Relaxed structures: Pm-3n V3Sn(100) on Fm-3m TiC(100)

2 cells of V3Sn(100) on 5 of TiC(100), with [01-1] along [01-3]; the film is strained by −1.8% and −1.8% in the plane and +1.9% along its normal. The learned potential PET-MAD placed the film on the substrate, for up to three pairs of terminations. DFT then relaxed up to 6 Å on each side of the interface, with the rest of the substrate held and the rest of the film rigid, and the same atoms of each slab alone.

The interface (30 C, 10 Sn, 30 Ti and 30 V atoms), relaxed in r2SCAN+rVV10:
100
Lattice="3.0589 6.1178 0 -6.1178 3.0589 0 0 0 38.4" pbc="T T F"
C -0.001 0 7.303
C -3.06 3.059 7.303
C -0.001 3.059 7.303
C -3.06 6.118 7.303
C -0.001 6.118 7.303
Ti -1.531 1.53 7.403
Ti -4.59 4.589 7.403
Ti -1.531 4.589 7.403
Ti 1.528 4.589 7.403
Ti -1.531 7.648 7.403
Ti -0.001 0.002 9.492
C -1.531 1.529 9.476
Ti -3.06 3.061 9.492
Ti -0.001 3.061 9.492
C -4.59 4.588 9.476
C -1.531 4.588 9.476
C 1.528 4.588 9.476
Ti -3.06 6.12 9.492
Ti -0.001 6.12 9.492
C -1.531 7.647 9.476
Ti -1.531 1.532 11.637
C -3.059 3.058 11.629
C 0 3.058 11.629
Ti -4.589 4.591 11.637
Ti -1.531 4.591 11.637
Ti 1.528 4.591 11.637
C -3.059 6.117 11.629
C 0 6.117 11.629
C 3.059 6.117 11.629
Ti -1.53 7.65 11.637
Ti 0 0.001 13.79
C -1.53 1.528 13.797
Ti -3.062 3.057 13.785
Ti 0.001 3.056 13.784
C -4.591 4.59 13.806
C -1.53 4.589 13.802
C 1.531 4.589 13.806
Ti -3.061 6.122 13.784
Ti 0.002 6.122 13.785
C -1.529 7.651 13.797
Ti -1.532 1.52 15.928
Ti -4.597 4.592 15.928
Ti -1.529 4.589 15.911
Ti 1.538 4.585 15.928
Ti -1.527 7.658 15.928
C 0 0 15.998
C -3.071 3.063 15.967
C 0.006 3.056 15.96
C -3.065 6.122 15.96
C 0.012 6.115 15.967
Ti -3.077 3.115 18.038
Ti 0.002 3.068 18.01
Ti -3.06 6.11 18.01
Ti 0.02 6.062 18.039
Ti 0.001 0 18.093
C -1.525 1.54 18.117
C -1.529 4.589 18.066
C -1.532 7.638 18.117
C -4.567 4.619 18.241
C 1.509 4.559 18.243
V -1.659 1.785 20.044
V -1.394 7.394 20.044
V 1.395 4.061 20.386
V -4.455 5.113 20.381
Sn -1.529 4.589 20.491
Sn -6.115 3.058 21.153
V -3.419 2.904 21.404
V 0.367 6.27 21.398
V -0.856 2.366 22.273
V -2.19 6.812 22.275
Sn -4.58 6.11 23.387
V -2.561 4.215 23.541
V -0.48 4.949 23.537
V -4.984 3.418 23.638
V 1.938 5.744 23.64
Sn 0.008 7.642 23.68
V -0.697 2.296 24.78
V -2.346 6.867 24.779
V -3.42 2.637 26.073
Sn -6.106 3.054 26.072
V 1.168 4.167 26.073
Sn -1.517 4.584 26.072
V -4.206 4.998 26.071
V 0.382 6.527 26.071
V -0.761 2.288 27.346
V -2.291 6.877 27.346
Sn -4.582 6.105 28.486
Sn 0.006 7.634 28.486
V -5.016 3.413 28.624
V -2.616 4.213 28.616
V -0.428 4.942 28.624
V 1.972 5.742 28.616
V -0.761 2.292 29.853
V -2.291 6.881 29.853
V -3.36 2.428 30.982
V 1.229 3.957 30.982
V -4.288 5.213 30.989
V 0.301 6.743 30.989
Sn -1.53 4.585 31.235
Sn -3.06 9.173 31.235

The strained slab of Pm-3n V3Sn(100) alone (10 Sn and 30 V atoms), relaxed in r2SCAN+rVV10:
40
Lattice="3.0589 6.1178 0 -6.1178 3.0589 0 0 0 25.6" pbc="T T F"
V -1.779 1.944 7.16
V -1.25 7.217 7.165
Sn -6.099 3.054 7.93
Sn -1.51 4.58 7.931
V 1.255 3.948 8.288
V -4.27 5.218 8.287
V -3.461 2.789 8.52
V 0.441 6.377 8.518
V -0.789 2.273 9.431
V -2.232 6.891 9.428
V -5.02 3.396 10.718
V -2.577 4.209 10.715
V -0.442 4.954 10.718
V 2.001 5.77 10.715
Sn -3.04 1.523 10.839
Sn -4.569 6.112 10.835
V -0.767 2.279 12.007
V -2.252 6.882 12.01
V -3.41 2.636 13.262
Sn -6.095 3.053 13.262
V 1.179 4.165 13.262
Sn -1.507 4.582 13.262
V -4.196 4.996 13.26
V 0.393 6.526 13.26
V -0.751 2.287 14.535
V -2.28 6.875 14.535
Sn -4.572 6.103 15.675
Sn 0.017 7.633 15.675
V -5.006 3.411 15.814
V -2.606 4.212 15.806
V -0.417 4.941 15.814
V 1.982 5.741 15.806
V -0.751 2.291 17.042
V -2.28 6.879 17.042
V -3.349 2.426 18.171
V 1.239 3.956 18.171
V -4.277 5.212 18.178
V 0.311 6.741 18.178
Sn -6.108 3.054 18.425
Sn -1.52 4.583 18.425

The interface (30 C, 10 Sn, 30 Ti and 30 V atoms), relaxed in r2SCAN+rVV10:
100
Lattice="3.0589 6.1178 0 -6.1178 3.0589 0 0 0 38.4" pbc="T T F"
C -0.001 0 7.205
C -3.06 3.059 7.205
C -0.001 3.059 7.205
C -3.06 6.118 7.205
C -0.001 6.118 7.205
Ti -1.531 1.53 7.306
Ti -4.59 4.589 7.306
Ti -1.531 4.589 7.306
Ti 1.528 4.589 7.306
Ti -1.531 7.648 7.306
Ti -0.001 0.002 9.395
C -1.531 1.529 9.379
Ti -3.06 3.061 9.395
Ti -0.001 3.061 9.395
C -4.59 4.588 9.379
C -1.531 4.588 9.379
C 1.528 4.588 9.379
Ti -3.06 6.12 9.395
Ti -0.001 6.12 9.395
C -1.531 7.647 9.379
Ti -1.531 1.532 11.54
C -3.059 3.058 11.532
C 0 3.058 11.532
Ti -4.589 4.591 11.54
Ti -1.531 4.591 11.54
Ti 1.528 4.591 11.54
C -3.059 6.117 11.532
C 0 6.117 11.532
C 3.059 6.117 11.532
Ti -1.53 7.65 11.54
Ti 0.006 0.014 13.677
C -1.528 1.533 13.708
Ti -0.011 3.043 13.67
Ti -3.063 3.058 13.696
C -4.593 4.584 13.712
C -1.534 4.593 13.699
C 1.533 4.592 13.713
Ti -3.05 6.11 13.668
Ti -0.007 6.133 13.678
C -1.525 7.649 13.725
Ti 1.542 4.592 15.726
Ti -1.555 1.514 15.85
C 0.005 3.073 15.829
Ti -4.6 4.593 15.838
Ti -1.513 4.594 15.807
Ti -1.53 7.658 15.838
C -3.08 3.054 15.904
C -3.065 6.135 15.866
C 0.021 6.117 15.894
C 3.046 6.1 15.916
Ti -0.034 3.075 17.845
C -1.507 4.603 17.938
Ti -3.028 6.06 17.902
Ti -3.085 3.122 17.992
Ti 0.039 6.131 17.997
Ti 3.045 6.117 17.993
C -1.51 1.587 18.119
C -4.605 4.644 18.113
C -1.514 7.601 18.33
C 1.59 4.506 18.788
V -1.389 1.892 20.1
V 1.232 2.847 20.055
Sn -1.095 4.659 20.136
V -2.824 6.979 20.283
V -0.582 7.449 20.309
Sn -5.362 3.422 20.542
V 1.373 5.479 20.891
V -3.08 3.884 21.585
V -0.537 3.598 22.625
Sn -2.364 1.554 22.701
V -1.256 5.786 22.717
Sn -3.952 6.263 22.672
V -1.996 8.128 22.748
V 0.29 1.312 22.917
V -3.199 3.9 23.941
V 1.392 5.429 23.957
V -1.294 1.942 25.208
V 1.064 2.731 25.208
Sn -5.471 3.1 25.206
Sn -0.882 4.629 25.206
V -2.823 6.53 25.208
V -0.465 7.319 25.208
V -3.177 3.867 26.433
V 1.411 5.396 26.433
V 0.278 1.151 27.703
Sn -2.41 1.572 27.662
V -0.512 3.521 27.7
V -1.251 5.739 27.703
Sn -3.94 6.161 27.662
V -2.041 8.109 27.7
V -3.178 3.867 29.033
V 1.41 5.397 29.033
V -1.423 1.899 30.168
V 1.191 2.772 30.169
V -2.953 6.488 30.168
V -0.339 7.36 30.169
Sn -5.47 3.099 30.306
Sn -0.882 4.628 30.306
V -3.178 3.871 31.283
V 1.41 5.401 31.283

The strained slab of Pm-3n V3Sn(100) alone (10 Sn and 30 V atoms), relaxed in r2SCAN+rVV10:
40
Lattice="3.0589 6.1178 0 -6.1178 3.0589 0 0 0 25.6" pbc="T T F"
Sn -5.532 3.109 7.091
Sn -0.946 4.638 7.091
V 1.189 2.801 7.471
V -3.079 6.477 7.472
V -1.307 1.968 7.646
V -0.582 7.307 7.645
V -3.231 3.85 8.518
V 1.34 5.432 8.516
V 0.227 1.167 9.779
V -0.564 3.538 9.783
V -1.328 5.746 9.778
V -2.119 8.117 9.782
Sn -2.475 1.582 9.967
Sn -4.005 6.171 9.962
V -3.239 3.867 11.114
V 1.344 5.414 11.115
V -1.36 1.956 12.364
V 0.998 2.745 12.364
Sn -5.537 3.114 12.363
Sn -0.949 4.643 12.363
V -2.89 6.544 12.364
V -0.532 7.333 12.364
V -3.244 3.881 13.59
V 1.345 5.41 13.59
Sn -2.477 1.586 14.818
Sn -4.007 6.174 14.818
V 0.212 1.165 14.86
V -0.579 3.535 14.857
V -1.318 5.753 14.86
V -2.108 8.123 14.857
V -3.245 3.881 16.19
V 1.344 5.41 16.19
V -1.49 1.913 17.325
V 1.124 2.786 17.326
V -3.02 6.502 17.325
V -0.405 7.374 17.326
Sn -5.536 3.112 17.463
Sn -0.948 4.642 17.463
V -3.245 3.885 18.44
V 1.344 5.415 18.44
